Relaxed point defects in TiMoC2 (P63/mmc)

Each is one defect in a periodic cell, named by the atoms that it adds and removes. Nearby atoms may have rearranged, and its site needn't be the most stable one. Unless it was free, the lattice is the bulk crystal's, which may come from another functional.

One interstitial H atom (C28HMo14Ti14), relaxed in r2SCAN with the lattice free:
57
Lattice="6.0345 5.2261 0 1.5086 -7.8391 0 0 0 -10.275" pbc="T T T"
Ti 3.017 -5.221 -10.266
Ti 1.513 -2.614 -10.266
Ti 4.523 -2.615 -10.266
Ti 3.021 -0.002 -10.267
Ti 6.035 0.005 -10.267
Ti 4.522 2.612 -10.267
Ti 0 0.001 -10.241
C 1.509 -4.353 -9.009
C 4.525 -4.355 -9.009
C 3.019 -1.741 -9.009
C 6.034 -1.741 -9.009
C 1.51 0.872 -9.009
C 4.526 0.872 -9.009
C 6.035 3.484 -9.009
Mo 1.509 -6.096 -7.711
Mo 3.018 -3.483 -7.711
Mo 6.035 -3.484 -7.711
Mo 1.51 -0.87 -7.711
Mo 4.527 -0.871 -7.711
Mo 3.017 1.742 -7.711
Mo 6.035 1.744 -7.711
C 1.509 -4.353 -6.412
C 4.525 -4.355 -6.412
C 3.019 -1.741 -6.412
C 6.034 -1.741 -6.412
C 1.51 0.872 -6.412
C 4.526 0.872 -6.412
C 6.035 3.484 -6.412
Ti 3.017 -5.221 -5.156
Ti 1.513 -2.614 -5.155
Ti 4.523 -2.615 -5.155
Ti 0 0.001 -5.181
Ti 3.021 -0.002 -5.155
Ti 6.035 0.005 -5.155
Ti 4.522 2.612 -5.155
C 1.509 -6.076 -3.889
C 3.018 -3.483 -3.878
C 6.017 -3.493 -3.889
C 1.527 -0.881 -3.889
C 4.528 -0.871 -3.883
C 3.017 1.742 -3.883
C 6.034 1.744 -3.883
Mo 4.517 -4.361 -2.573
Mo 1.508 -4.343 -2.573
Mo 3.028 -1.746 -2.573
Mo 6.014 -1.727 -2.573
H 0 0.001 -2.573
Mo 1.532 0.883 -2.573
Mo 4.526 0.872 -2.573
Mo 6.033 3.459 -2.573
C 1.509 -6.076 -1.258
C 3.018 -3.483 -1.268
C 6.017 -3.493 -1.258
C 1.527 -0.881 -1.258
C 4.528 -0.871 -1.264
C 3.017 1.742 -1.264
C 6.034 1.744 -1.264
